Relaxed point defects in BaSm4SeSi3O12 (P-6)

Each is one defect in a periodic cell, named by the atoms that it adds and removes. Nearby atoms may have rearranged, and its site needn't be the most stable one. Unless it was free, the lattice is the bulk crystal's, which may come from another functional.

O in place of one Sm atom (Ba4O49Se4Si12Sm15, charge -2, atomic moments summing to 0.7 μB), loosely relaxed in r2SCAN:
84
Lattice="9.8661 0 0 4.933 8.5443 0 0 0 13.9241" pbc="T T T"
O 7.795 6.089 0.023
O 0.749 1.012 1.287
O 5.546 5.404 1.288
O 6.527 0.974 1.392
O 2.67 2.473 1.396
Se 14.328 8.352 1.544
Sm 5.054 2.855 1.676
Ba 9.81 5.609 1.694
O 12.726 6.368 2.236
O 7.696 7.919 2.316
O 9.145 2.819 2.677
Sm 1.379 2.14 3.28
O 7.814 5.036 3.327
Sm 7.187 0.2 3.433
O 11.437 4.365 3.445
Sm 6.044 6.335 3.418
O 10.166 7.628 3.369
O 4.055 1.436 3.511
O 6.577 2.69 3.519
O 4.245 4.4 3.485
Si 12.749 5.321 3.491
Si 8.718 8.371 3.509
Si 8.028 3.445 3.641
O 12.614 6.239 4.822
O 8.022 7.803 4.861
Se 9.804 0.095 5.065
O 8.58 3.379 5.146
Sm 4.881 2.85 5.222
Ba 9.839 5.715 5.222
O 6.696 1.029 5.637
O 2.428 2.159 5.615
O 5.594 5.41 5.614
Si 2.189 3.084 6.95
O 10.671 3.863 6.915
Sm 13.504 6.385 6.942
O 11.1 7.301 6.936
Si 6.043 0.349 6.978
O 4.554 1.041 7.006
Sm 8.53 2.204 6.987
O 3.563 4.012 6.971
Si 6.468 5.116 6.975
O 7.82 5.972 6.976
Sm 7.4 8.533 6.961
O 6.501 3.466 7.052
O 6.764 0.967 8.302
O 2.365 2.144 8.28
O 5.542 5.503 8.265
Se 9.811 0.034 8.686
Sm 4.859 2.833 8.718
Ba 9.856 5.704 8.653
O 8.939 3.15 8.96
O 12.607 6.214 9.063
O 7.969 7.837 9.106
O 6.663 2.695 10.325
Si 8.11 3.444 10.32
O 11.427 4.273 10.382
O 4.235 4.365 10.41
O 7.856 5.053 10.398
Si 12.723 5.24 10.36
O 10.21 7.67 10.45
Si 8.752 8.394 10.421
O 4.006 1.469 10.465
Sm 6.116 6.439 10.451
Sm 12.285 8.532 10.503
Sm 11.014 2.103 10.559
O 9.122 2.996 11.486
O 12.562 6.277 11.603
O 7.838 7.845 11.654
Sm 5.228 2.805 12.141
Ba 9.786 5.634 12.181
Se 14.656 8.447 12.302
O 6.644 0.92 12.475
O 5.668 5.411 12.507
O 2.147 2.137 12.696
O 3.892 3.861 13.668
O 4.532 1.027 13.824
Sm 13.312 6.144 13.787
Sm 2.445 0.027 13.909
Si 6.051 0.346 13.885
Si 2.407 3.195 13.886
O 6.659 3.502 13.914
O 11.354 4.499 13.911
Si 6.497 5.123 13.895
O 11.094 7.286 13.907

O in place of one Sm atom (Ba4O49Se4Si12Sm15, charge -4, atomic moments summing to 0.7 μB), loosely relaxed in r2SCAN:
84
Lattice="9.8661 0 0 4.933 8.5443 0 0 0 13.9241" pbc="T T T"
Sm 2.487 0.062 0.04
Si 6.049 0.47 0.001
Sm 8.686 2.232 0.072
Sm 13.383 6.414 0.069
O 10.979 7.407 0.065
O 5.362 5.459 0.946
O 6.871 1.162 1.235
O 2.127 2.145 1.154
Se 4.907 8.465 1.671
Ba 9.565 5.715 1.816
Sm 5.381 3.247 1.874
O 8.175 8.032 2.079
O 9.19 3.068 2.182
O 12.489 6.235 2.166
O 7.206 4.379 2.569
Sm 1.26 2.104 3.318
Si 3.975 0.078 3.393
O 3.957 1.701 3.352
O 10.393 7.943 3.401
Si 8.028 3.23 3.472
O 4.069 4.332 3.482
Si 12.651 5.305 3.484
Sm 7.592 0.074 3.592
O 11.302 4.372 3.566
O 6.578 2.315 3.689
O 8.98 1.882 4.214
O 12.59 6.335 4.771
O 8.241 8.098 4.785
O 8.298 4.062 4.89
Sm 4.859 2.984 5.183
Ba 9.832 5.995 5.177
O 2.428 2.212 5.6
Se 5.112 8.388 5.737
O 5.367 5.267 5.8
O 7.073 0.837 5.903
Sm 8.655 2.437 6.495
O 10.607 3.872 6.83
Sm 2.668 0.001 6.912
O 4.693 1.221 6.93
Si 2.134 3.076 6.947
Si 6.441 5.114 6.99
O 7.741 6.066 6.967
Sm 13.461 6.327 6.97
Si 6.122 0.4 7.122
O 6.638 3.468 7.075
O 3.462 4.017 7.109
O 10.949 7.34 7.091
O 2.228 2.103 8.259
O 5.605 5.375 8.402
Se 9.756 0 8.634
O 6.596 0.972 8.562
Ba 9.808 5.656 8.644
Sm 4.97 2.887 8.734
O 8.962 3.029 9.122
O 8.004 7.845 9.136
O 12.564 6.269 9.178
O 4.071 1.479 10.422
Sm 10.957 2.151 10.399
Si 8.076 3.466 10.418
O 4.027 4.263 10.432
O 11.27 4.367 10.444
O 7.965 5.097 10.427
Sm 6.211 6.507 10.376
Si 8.806 8.417 10.432
O 6.565 2.878 10.465
Si 12.627 5.269 10.458
O 10.242 7.659 10.464
Sm 12.298 8.517 10.496
O 8.985 2.993 11.687
O 12.542 6.274 11.739
O 7.93 7.887 11.688
Sm 4.905 2.913 12.185
Ba 9.802 5.78 12.239
Se 14.756 8.532 12.181
O 5.654 5.37 12.296
O 6.751 1 12.531
O 2.271 2.225 12.469
O 6.741 3.581 13.73
Si 6.452 5.212 13.72
Si 2.104 3.153 13.813
O 3.458 4.058 13.808
O 7.742 6.159 13.833
O 4.584 1.212 13.876
O 10.58 3.967 13.856

O in place of one Si atom (Ba4O49Se4Si11Sm16, charge -2), loosely relaxed in r2SCAN:
84
Lattice="9.8661 0 0 4.933 8.5443 0 0 0 13.9241" pbc="T T T"
Sm 2.476 0.064 -0.001
Si 6.02 0.311 -0.001
O 4.581 1.124 0
Sm 8.49 2.206 -0.001
Si 2.158 3.109 0
O 6.551 3.199 -0.001
O 10.593 3.836 0
O 3.522 4.027 0.001
O 6.598 5.867 0.001
O 7.909 6.257 0.002
O 10.81 7.271 0
O 6.794 0.849 1.346
O 2.334 2.17 1.33
O 5.497 5.336 1.646
Se 9.863 0.02 1.723
Sm 5.076 2.955 1.687
Ba 9.865 5.662 1.745
O 8.992 2.977 2.23
O 12.642 6.262 2.208
O 7.931 7.819 2.256
Sm 1.249 2.108 3.449
Sm 12.373 8.484 3.428
O 4.014 1.468 3.482
O 6.619 2.713 3.51
Si 8.09 3.412 3.512
O 11.376 4.327 3.493
O 7.932 5.032 3.528
Si 12.718 5.261 3.491
Sm 6.185 6.439 3.479
O 10.286 7.698 3.472
Si 8.814 8.394 3.499
O 4.141 4.277 3.556
O 9.003 3.002 4.798
O 12.622 6.264 4.779
O 8.054 7.822 4.824
Sm 4.931 2.822 5.196
Ba 9.873 5.698 5.249
Se 4.943 8.543 5.27
O 6.82 0.986 5.625
O 2.404 2.138 5.63
O 5.585 5.389 5.635
Si 6.121 0.352 6.962
O 4.627 1.055 6.962
Sm 8.631 2.171 6.962
Si 2.199 3.068 6.962
O 6.654 3.458 6.962
O 10.639 3.797 6.962
O 3.55 4.012 6.962
Si 6.496 5.099 6.962
O 7.837 5.978 6.961
Sm 13.532 6.377 6.962
O 11.14 7.295 6.962
Sm 7.452 8.519 6.962
O 6.82 0.986 8.298
O 2.404 2.137 8.293
O 5.586 5.389 8.29
Se 0.011 -0.001 8.653
Sm 4.931 2.822 8.728
Ba 9.872 5.698 8.674
O 9.002 3.002 9.124
O 12.622 6.265 9.144
O 8.051 7.821 9.101
O 4.013 1.467 10.441
O 6.619 2.713 10.414
Si 8.09 3.412 10.411
O 4.137 4.275 10.366
O 11.374 4.328 10.429
O 7.932 5.032 10.396
Si 12.716 5.26 10.432
Sm 6.184 6.438 10.445
O 10.285 7.698 10.449
Si 8.813 8.393 10.425
Sm 1.249 2.109 10.475
Sm 12.371 8.483 10.494
O 8.992 2.976 11.693
O 12.641 6.262 11.715
O 7.932 7.818 11.669
Se 9.864 0.02 12.198
Sm 5.075 2.957 12.236
Ba 9.864 5.663 12.179
O 5.493 5.335 12.275
O 6.794 0.848 12.576
O 2.335 2.171 12.593
Sm 4.05 6.28 13.922

O in place of one Si atom (Ba4O49Se4Si11Sm16, charge -4), loosely relaxed in r2SCAN:
84
Lattice="9.8661 0 0 4.933 8.5443 0 0 0 13.9241" pbc="T T T"
Sm 8.459 2.268 0.029
O 10.605 3.829 0.008
O 6.514 3.256 0.069
Sm 4.454 6.14 0.072
O 6.741 6.491 0.556
O 6.832 0.834 1.334
O 2.423 2.229 1.344
Sm 4.981 2.931 1.742
Ba 9.793 5.745 1.665
Se 9.911 0.146 1.761
O 5.206 5.149 1.987
O 8.95 3.012 2.201
O 12.618 6.295 2.296
O 8.046 7.887 2.28
Sm 6.285 6.505 3.258
O 11.133 4.435 3.447
Sm 12.429 8.433 3.402
O 4.098 1.442 3.542
Sm 1.42 2.217 3.465
O 6.599 2.753 3.523
Si 8.085 3.425 3.502
O 7.959 5.049 3.518
Si 12.583 5.219 3.513
O 10.35 7.662 3.515
Si 8.904 8.387 3.551
O 3.678 3.922 3.654
O 8.971 2.991 4.802
O 12.572 6.16 4.846
O 8.131 7.825 4.861
Sm 4.947 2.847 5.208
Se 4.972 8.475 5.221
Ba 9.822 5.692 5.28
O 6.88 0.959 5.642
O 5.564 5.296 5.576
O 2.36 2.087 5.672
O 4.649 1.105 6.924
Sm 8.645 2.127 6.943
Si 6.474 5.077 6.923
O 7.785 5.99 6.938
Sm 3.66 6.331 6.933
Sm 7.459 8.512 6.943
Si 6.12 0.355 6.956
Si 2.182 3.041 6.988
O 6.694 3.444 6.965
O 10.628 3.778 6.96
O 3.539 3.964 6.97
O 11.086 7.303 6.951
O 6.819 0.961 8.307
O 2.368 2.113 8.318
O 5.559 5.354 8.25
Sm 4.948 2.822 8.715
Ba 9.857 5.692 8.657
Se 4.941 8.485 8.69
O 12.537 6.134 8.999
O 8.237 7.872 8.951
O 9.011 2.974 9.113
O 4.089 4.231 10.296
Si 12.686 5.227 10.348
O 4.078 1.484 10.422
O 6.623 2.754 10.389
Si 8.103 3.421 10.388
O 11.339 4.304 10.45
O 7.955 5.042 10.35
Si 8.832 8.419 10.355
Sm 1.236 2.069 10.51
Sm 6.129 6.365 10.543
O 10.279 7.684 10.515
Sm 12.372 8.465 10.535
O 12.684 6.326 11.538
O 7.798 7.912 11.493
O 8.984 2.987 11.684
Sm 5.096 2.984 12.235
O 5.519 5.247 12.245
Ba 9.862 5.67 12.184
Se 9.817 0.019 12.276
O 6.793 0.939 12.557
O 2.31 2.163 12.592
O 7.98 6.3 13.738
Sm 2.513 0.028 13.9
Si 6.053 0.332 13.901
O 4.608 1.119 13.917
Si 2.177 3.121 13.91
O 3.53 4.039 13.852
O 10.878 7.298 13.85

O in place of one Si atom (Ba4O49Se4Si11Sm16, charge -6), loosely relaxed in r2SCAN:
84
Lattice="9.8661 0 0 4.933 8.5443 0 0 0 13.9241" pbc="T T T"
Sm 2.672 0.096 0.011
Si 5.932 0.119 -0.001
O 4.508 1.392 0.036
Si 2.195 3.087 0.047
O 6.342 3.235 0.088
O 3.482 4.066 0.076
Sm 4.081 6.305 0.144
O 2.312 2.16 1.388
O 6.462 0.732 1.469
Sm 4.981 2.932 1.717
Ba 9.808 5.716 1.653
Se 9.856 0.072 1.777
O 5.401 5.326 1.76
O 8.969 2.96 2.271
O 7.886 7.761 2.3
O 12.635 6.298 2.406
Sm 12.28 8.483 3.348
Sm 6.118 6.432 3.393
O 3.953 1.392 3.532
Sm 11.062 2.093 3.454
O 6.596 2.721 3.534
Si 8.061 3.425 3.523
O 11.217 4.322 3.467
O 7.918 5.037 3.55
Si 8.762 8.328 3.548
O 3.91 4.095 3.644
Si 12.597 5.187 3.578
O 10.224 7.632 3.581
O 8.948 2.989 4.824
O 12.476 6.073 4.934
O 7.993 7.789 4.876
Sm 4.897 2.757 5.181
Ba 9.801 5.663 5.27
Se 14.708 8.494 5.271
O 6.766 0.949 5.625
O 5.551 5.358 5.59
O 2.261 2.045 5.653
O 4.556 1.056 6.925
Sm 8.565 2.132 6.936
O 6.603 3.424 6.889
O 10.615 3.788 6.949
O 3.572 3.863 6.864
Si 6.444 5.059 6.929
Sm 3.653 6.281 6.899
Si 6.044 0.342 6.963
Si 2.154 3.031 6.957
O 7.776 5.941 6.965
O 11.012 7.3 6.984
Sm 7.368 8.498 6.962
O 5.529 5.333 8.247
O 6.739 1.012 8.284
O 2.334 2.116 8.299
Sm 4.916 2.789 8.702
Ba 9.796 5.684 8.71
O 12.421 5.661 8.677
Se 14.705 8.514 8.731
O 8.769 3.186 8.916
O 8.152 7.866 8.974
Si 12.71 5.155 10.175
Si 8.025 3.467 10.328
O 4.165 4.232 10.287
O 3.923 1.48 10.415
O 6.565 2.745 10.406
O 10.282 7.768 10.438
Si 8.786 8.398 10.37
O 7.871 5.071 10.479
Sm 1.331 2.01 10.579
O 11.412 4.237 10.553
Sm 7.4 0.155 10.725
Sm 5.962 6.342 10.708
O 12.843 6.475 11.081
O 9.005 2.822 11.451
O 7.808 7.856 11.548
Ba 9.992 5.757 12.212
Se 9.88 0.078 12.336
Sm 4.991 2.977 12.314
O 5.347 5.331 12.421
O 6.52 0.98 12.579
O 2.385 2.176 12.621
O 11.935 7.329 13.747
O 8.325 4.937 13.761
Sm 8.429 2.807 13.853
O 10.678 3.836 13.916
O 9.548 7.622 13.875

O in place of one Si atom (Ba4O49Se4Si11Sm16, charge -3, atomic moments summing to 0.9 μB), relaxed in r2SCAN:
84
Lattice="9.8661 0 0 4.933 8.5443 0 0 0 13.9241" pbc="T T T"
Sm 2.581 0.135 -0.001
Si 6.049 0.364 0
O 4.633 1.211 0
Sm 8.491 2.25 -0.001
Si 2.157 3.128 0
O 10.588 3.839 -0.001
O 3.514 4.04 0.001
O 7.919 6.129 0.002
Sm 4.343 6.162 0.002
O 10.738 7.343 0
O 6.841 0.865 1.346
O 2.338 2.193 1.332
Se 0.033 0.043 1.723
Sm 5.072 2.993 1.711
Ba 9.866 5.69 1.724
O 5.433 5.243 1.768
O 8.993 2.974 2.237
O 12.645 6.279 2.266
O 7.968 7.811 2.252
Sm 6.189 6.428 3.418
Sm 12.395 8.447 3.407
O 4.03 1.451 3.482
Sm 1.274 2.13 3.452
O 6.616 2.736 3.524
Si 8.097 3.413 3.519
O 11.285 4.358 3.486
O 7.953 5.034 3.533
Si 12.669 5.237 3.517
O 10.302 7.683 3.484
Si 8.834 8.384 3.506
O 3.98 4.139 3.621
O 8.997 2.988 4.809
O 12.588 6.215 4.825
O 8.081 7.826 4.837
Sm 4.929 2.803 5.2
Ba 9.849 5.695 5.263
Se 4.94 8.513 5.262
O 6.827 0.963 5.628
O 2.378 2.107 5.636
O 5.567 5.348 5.627
Si 6.118 0.338 6.962
O 4.625 1.046 6.962
Sm 8.63 2.142 6.962
Si 2.186 3.047 6.962
O 6.67 3.443 6.961
O 10.636 3.789 6.962
O 3.544 3.974 6.962
Si 6.477 5.079 6.961
O 7.8 5.985 6.961
Sm 13.522 6.344 6.961
O 11.117 7.286 6.962
Sm 7.443 8.495 6.962
O 6.827 0.964 8.296
O 2.377 2.106 8.287
O 5.568 5.349 8.296
Sm 4.93 2.803 8.724
Ba 9.848 5.694 8.66
Se 4.938 8.513 8.661
O 8.995 2.99 9.114
O 12.588 6.214 9.097
O 8.079 7.826 9.087
O 3.981 4.14 10.302
O 4.029 1.451 10.44
O 6.615 2.736 10.401
Si 8.096 3.414 10.405
O 11.285 4.358 10.437
O 7.952 5.035 10.392
Si 12.669 5.238 10.406
O 10.302 7.683 10.437
Si 8.834 8.384 10.417
Sm 1.272 2.13 10.472
Sm 6.188 6.428 10.506
Sm 12.395 8.448 10.517
O 8.994 2.974 11.685
O 12.644 6.28 11.656
O 7.969 7.812 11.672
Se 0.033 0.043 12.203
Sm 5.07 2.993 12.213
O 5.43 5.244 12.156
Ba 9.866 5.692 12.199
O 6.84 0.864 12.577
O 2.339 2.194 12.591
O 6.568 3.264 13.922
O 6.661 6.561 13.921

O in place of one Si atom (Ba4O49Se4Si11Sm16, charge -5, atomic moments summing to 0.9 μB), loosely relaxed in r2SCAN:
84
Lattice="9.8661 0 0 4.933 8.5443 0 0 0 13.9241" pbc="T T T"
Sm 2.676 0.157 0.019
O 4.584 1.433 0.034
Si 2.165 3.116 0.023
O 9.54 7.64 0.003
O 6.461 3.316 0.064
O 3.448 4.099 0.055
Sm 4.064 6.315 0.09
O 6.589 0.806 1.403
O 2.318 2.188 1.365
Se 9.873 0.062 1.734
Sm 4.994 2.998 1.719
O 5.407 5.33 1.71
Ba 9.819 5.678 1.669
O 8.982 2.897 2.309
O 7.866 7.775 2.298
O 12.638 6.308 2.389
Sm 12.299 8.49 3.334
Sm 6.122 6.413 3.375
O 3.977 1.408 3.501
Sm 11.065 2.094 3.452
O 6.582 2.75 3.527
Si 8.061 3.423 3.533
O 11.234 4.327 3.46
O 7.936 5.039 3.501
O 10.234 7.634 3.501
Si 8.771 8.341 3.528
O 3.941 4.13 3.632
Si 12.608 5.203 3.569
O 8.926 3.025 4.854
O 12.479 6.101 4.916
O 8.038 7.808 4.877
Sm 4.897 2.764 5.189
Se 14.717 8.501 5.24
Ba 9.8 5.675 5.272
O 6.759 0.959 5.624
O 5.553 5.359 5.599
O 2.269 2.049 5.655
O 4.554 1.055 6.934
O 6.599 3.429 6.926
O 3.565 3.88 6.86
Si 6.436 5.066 6.945
Sm 3.639 6.29 6.903
Si 6.044 0.343 6.962
Sm 8.567 2.144 6.953
Si 2.153 3.039 6.957
O 10.607 3.784 6.952
O 7.769 5.951 6.965
O 11.018 7.3 6.977
Sm 7.379 8.49 6.965
O 6.733 1 8.294
O 2.345 2.141 8.314
O 5.518 5.346 8.264
Sm 4.892 2.776 8.701
Ba 9.783 5.682 8.695
O 12.407 5.672 8.691
Se 14.705 8.521 8.717
O 8.829 3.143 8.983
O 8.13 7.856 9.007
Si 12.691 5.175 10.193
O 4.094 4.179 10.3
O 3.948 1.45 10.443
O 6.556 2.739 10.397
Si 8.021 3.451 10.358
Si 8.783 8.372 10.4
O 7.855 5.059 10.478
O 10.276 7.713 10.478
Sm 1.294 2.083 10.556
O 11.356 4.325 10.609
Sm 7.387 0.138 10.69
Sm 5.953 6.363 10.66
O 12.928 6.497 11.078
O 8.975 2.836 11.52
O 7.835 7.802 11.595
Ba 9.833 5.716 12.242
Se 9.905 0.096 12.309
Sm 5.001 3.006 12.274
O 5.375 5.327 12.391
O 6.577 1.008 12.58
O 2.396 2.201 12.606
O 11.899 7.311 13.719
Si 5.953 0.136 13.912
Sm 8.451 2.448 13.914
O 10.596 3.789 13.899
O 8.158 4.694 13.872

Se in place of one Ba atom (Ba3O48Se5Si12Sm16, charge +2), loosely relaxed in r2SCAN:
84
Lattice="9.8661 0 0 4.933 8.5443 0 0 0 13.9241" pbc="T T T"
Sm 7.326 8.506 0.014
Si 5.97 0.292 0.097
Si 6.58 5.088 0.061
O 7.837 6.07 0.111
Si 2.215 3.221 0.214
O 10.918 7.18 0.279
O 11.069 4.551 0.405
O 6.698 0.999 1.366
O 5.588 5.294 1.365
O 2.414 2.348 1.563
Sm 4.988 2.837 1.748
Se 10.67 5.855 1.699
Se 14.629 8.389 1.701
O 12.406 6.153 2.028
O 9.027 2.874 2.101
O 7.813 8.036 2.265
O 10.346 7.416 3.125
O 11.192 4.502 3.239
Si 8.168 3.501 3.345
O 8.059 5.107 3.309
O 6.675 2.827 3.444
O 4.027 4.22 3.434
Sm 6.318 6.466 3.416
Si 8.923 8.296 3.402
Sm 7.272 0.295 3.534
O 4.565 1.27 3.498
Sm 10.929 2.094 3.463
Si 12.659 5.229 3.487
O 9.036 3.023 4.66
O 12.606 6.275 4.68
O 8.216 7.774 4.767
Sm 4.974 2.865 5.215
Ba 9.831 5.68 5.226
Se 4.944 8.518 5.188
O 2.42 2.211 5.5
O 5.626 5.356 5.549
O 6.806 1.061 5.651
Si 2.19 3.062 6.899
O 10.606 3.761 6.934
O 3.533 4.023 6.938
Si 6.489 5.117 6.929
Sm 13.504 6.377 6.941
O 11.165 7.321 6.937
Sm 7.473 8.506 6.939
Si 6.107 0.377 6.979
O 4.615 1.077 6.963
Sm 8.66 2.207 6.956
O 6.671 3.478 6.969
O 7.808 6.033 6.972
O 2.406 2.111 8.22
O 5.54 5.384 8.243
O 6.791 1.022 8.312
Se 14.781 8.534 8.566
Sm 4.891 2.851 8.702
Ba 9.867 5.702 8.685
O 9.022 2.939 9.212
O 12.631 6.284 9.2
O 7.923 7.844 9.202
Sm 6.16 6.43 10.347
Sm 11.021 2.097 10.418
O 11.403 4.276 10.426
O 7.871 4.997 10.403
Sm 12.337 8.48 10.376
O 6.615 2.644 10.463
Si 8.074 3.385 10.46
O 4.225 4.363 10.474
Si 12.707 5.242 10.458
O 10.228 7.766 10.466
Si 8.738 8.423 10.495
O 3.868 1.525 10.557
O 8.95 3.013 11.794
O 12.534 6.205 11.77
O 7.94 7.816 11.779
Se 4.887 8.443 12.098
Sm 5.063 2.865 12.161
Ba 9.747 5.692 12.246
O 5.67 5.358 12.621
O 6.773 0.751 12.684
O 1.72 2.265 12.946
Sm 3.793 6.272 13.728
O 3.685 3.871 13.824
O 4.512 1.034 13.911
Sm 8.574 1.992 13.876
O 6.731 3.436 13.92

Se in place of one Ba atom (Ba3O48Se5Si12Sm16, charge -2), loosely relaxed in r2SCAN:
84
Lattice="9.8661 0 0 4.933 8.5443 0 0 0 13.9241" pbc="T T T"
O 4.623 1.05 0.002
Sm 13.436 6.398 0.03
O 6.846 1.153 1.278
O 2.449 2.139 1.286
O 5.552 5.344 1.289
Se 9.51 4.419 1.466
Se 4.97 8.487 1.535
Sm 4.969 2.891 1.749
O 12.743 6.286 2.254
O 7.86 7.896 2.264
O 8.033 4.787 3.021
O 8.878 2.1 3.255
Sm 6.27 6.355 3.338
Sm 7.559 0.026 3.409
Sm 1.382 2.007 3.404
O 10.362 7.912 3.388
O 3.912 1.527 3.486
O 6.415 2.775 3.547
O 4.346 4.421 3.475
Si 12.812 5.271 3.514
Si 8.844 8.42 3.45
O 11.653 4.152 3.681
Si 7.94 3.301 3.769
O 12.683 6.283 4.793
O 8.122 7.76 4.769
Ba 9.936 5.731 4.99
Sm 4.881 2.882 5.245
O 8.359 3.618 5.278
Se 5.036 8.496 5.26
O 5.672 5.316 5.586
O 6.896 1.026 5.687
O 2.439 2.082 5.694
O 10.61 3.774 6.913
Sm 13.534 6.411 6.946
O 11.129 7.299 6.922
Sm 7.492 8.471 6.923
Si 6.132 0.357 6.969
O 4.639 1.061 6.961
Sm 8.574 2.248 7.03
Si 2.177 3.07 6.971
O 3.513 4.05 6.959
Si 6.519 5.116 6.974
O 7.856 6.005 6.959
O 6.544 3.473 7.177
O 5.576 5.541 8.264
O 6.792 0.951 8.353
O 2.402 2.212 8.355
Ba 9.87 5.702 8.638
Se 9.883 0.053 8.67
Sm 4.876 2.861 8.721
O 12.604 6.279 9.144
O 8.048 7.821 9.099
O 8.972 3.074 9.177
O 4.116 1.442 10.423
Sm 11.037 2.176 10.448
O 6.562 2.871 10.421
O 4.092 4.302 10.41
Si 12.665 5.292 10.444
Sm 6.18 6.496 10.442
Si 8.829 8.378 10.412
Si 8.055 3.51 10.451
O 11.311 4.39 10.505
O 7.942 5.13 10.482
O 10.278 7.643 10.5
Sm 12.345 8.494 10.452
O 7.911 7.869 11.646
O 8.952 3.029 11.72
O 12.636 6.319 11.702
Sm 4.943 2.875 12.147
Se 9.844 0.04 12.185
Ba 9.812 5.782 12.448
O 6.77 1.075 12.537
O 2.466 2.155 12.524
O 5.476 5.377 12.505
Sm 8.595 2.217 13.849
O 6.633 3.531 13.812
O 10.678 3.711 13.796
Si 6.419 5.168 13.835
O 7.591 6.238 13.782
Si 6.138 0.415 13.915
Si 2.27 3.042 13.876
O 3.56 4.031 13.902
O 11.287 7.385 13.922
Sm 7.45 8.502 13.908

Se in place of one Ba atom (Ba3O48Se5Si12Sm16, charge -4), loosely relaxed in r2SCAN:
84
Lattice="9.8661 0 0 4.933 8.5443 0 0 0 13.9241" pbc="T T T"
O 11.322 7.4 0.007
Sm 7.47 8.454 0.031
Sm 13.415 6.362 0.148
O 5.508 5.414 1.135
O 2.49 2.129 1.245
O 6.796 1.142 1.278
Se 9.924 0.182 1.476
Sm 4.966 2.847 1.745
Se 11.062 5.019 2.021
O 8.775 2.854 2.191
O 7.831 7.891 2.28
O 13.387 6.654 2.571
Sm 5.958 6.478 3.246
Sm 11.073 2.375 3.339
O 4.455 4.511 3.338
Si 7.917 3.417 3.447
O 7.602 4.994 3.437
O 10.316 8.021 3.364
Sm 7.487 0.082 3.476
O 3.795 1.581 3.468
Si 12.809 5.339 3.518
Si 8.773 8.473 3.464
O 6.494 2.587 3.576
O 2.397 3.966 4.392
O 8.934 3.118 4.708
O 12.51 6.396 4.806
O 8.188 7.848 4.847
Ba 9.846 5.722 4.944
Se 0.127 0.076 5.141
Sm 4.505 3.057 5.149
O 5.38 5.506 5.733
O 7.032 0.812 5.782
O 2.372 1.978 5.936
Sm 8.572 2.248 6.845
O 6.478 3.442 6.823
O 4.639 1.097 6.937
Si 6.411 5.088 6.934
O 7.795 5.898 6.857
Sm 13.396 6.465 6.907
Sm 7.494 8.449 6.9
Si 6.092 0.335 7.017
O 10.532 3.763 6.957
O 10.978 7.27 7.003
Si 2.097 3.067 7.109
O 3.409 4.084 7.085
O 6.724 0.939 8.41
O 5.66 5.338 8.38
O 2.35 2.28 8.528
Se 9.858 0.063 8.61
Sm 4.883 2.848 8.684
Ba 9.809 5.653 8.663
O 8.692 3.208 8.914
O 8.064 7.753 9.115
O 12.588 6.261 9.187
Si 8.002 3.469 10.346
O 4.159 1.372 10.397
O 6.468 2.946 10.395
O 3.991 4.207 10.425
Sm 6.236 6.432 10.438
Si 8.857 8.314 10.431
O 11.235 4.372 10.536
Si 12.617 5.251 10.474
O 10.298 7.571 10.547
Sm 12.362 8.465 10.482
Sm 11.089 2.123 10.595
O 8.022 5.075 10.636
O 8.913 2.697 11.443
O 7.93 7.817 11.665
O 12.615 6.255 11.751
Sm 4.918 2.842 12.126
Se 4.923 8.419 12.216
O 5.591 5.308 12.408
O 6.761 1.062 12.522
O 2.576 2.026 12.504
Ba 9.918 5.711 12.553
O 10.556 3.382 13.529
Si 2.218 2.986 13.815
O 6.668 3.506 13.836
O 3.508 4.01 13.766
Si 6.464 5.136 13.778
O 7.731 6.097 13.848
Si 6.137 0.416 13.907
O 4.618 1.014 13.918
Sm 8.616 2.183 13.862

Se in place of one Ba atom (Ba3O48Se5Si12Sm16, charge +1, atomic moments summing to 0.8 μB), loosely relaxed in r2SCAN:
84
Lattice="9.8661 0 0 4.933 8.5443 0 0 0 13.9241" pbc="T T T"
Si 6.556 5.102 0.018
O 7.79 6.11 0.031
Sm 7.324 8.536 0.009
Si 5.959 0.316 0.112
Si 2.196 3.261 0.188
O 11.02 4.548 0.337
O 10.856 7.198 0.265
O 5.589 5.319 1.331
O 6.703 0.974 1.391
O 2.408 2.358 1.517
Se 10.47 5.933 1.626
Se 14.722 8.509 1.64
Sm 4.965 2.855 1.775
O 9.004 2.906 2.102
O 12.792 6.311 2.19
O 7.745 7.991 2.27
O 10.261 7.462 3.069
O 11.324 4.436 3.331
Si 8.132 3.471 3.363
O 8.003 5.084 3.351
Sm 6.244 6.4 3.399
Si 8.844 8.319 3.4
Sm 7.393 0.028 3.492
O 4.355 1.332 3.476
Sm 10.981 2.155 3.455
O 6.639 2.811 3.452
O 4.133 4.273 3.5
Si 12.723 5.276 3.474
O 9.025 3.014 4.67
O 12.59 6.281 4.744
O 8.222 7.768 4.792
Sm 4.983 2.833 5.198
Ba 9.853 5.656 5.186
Se 4.975 8.51 5.188
O 6.813 0.969 5.595
O 2.42 2.16 5.556
O 5.606 5.377 5.591
Sm 8.65 2.195 6.927
Si 2.193 3.049 6.923
O 6.669 3.457 6.95
O 10.604 3.739 6.943
O 3.53 4.02 6.949
Si 6.497 5.101 6.939
Sm 13.512 6.365 6.94
Sm 7.492 8.498 6.92
Si 6.124 0.347 6.956
O 4.64 1.067 6.967
O 7.824 6.002 6.974
O 11.144 7.288 6.963
O 6.837 0.997 8.276
O 2.429 2.122 8.257
O 5.562 5.352 8.269
Se 4.945 8.527 8.564
Sm 4.89 2.849 8.7
Ba 9.865 5.685 8.672
O 9.018 2.922 9.207
O 12.646 6.302 9.227
O 7.96 7.829 9.173
Sm 11.031 2.107 10.438
O 11.391 4.295 10.421
O 7.868 4.984 10.4
Sm 6.166 6.427 10.363
Sm 12.345 8.483 10.375
O 3.889 1.52 10.541
O 6.612 2.632 10.463
Si 8.073 3.371 10.455
O 4.202 4.35 10.472
Si 12.701 5.255 10.484
O 10.237 7.766 10.463
Si 8.747 8.422 10.475
O 7.924 7.827 11.747
O 8.956 3.007 11.786
O 12.534 6.205 11.802
Se 14.733 8.438 12.115
Sm 5.036 2.886 12.16
Ba 9.745 5.691 12.228
O 5.626 5.348 12.594
O 6.778 0.749 12.705
O 1.792 2.283 12.89
O 3.68 3.904 13.835
Sm 3.738 6.281 13.846
O 4.511 1.064 13.919
Sm 8.558 2.029 13.893
O 6.713 3.45 13.902
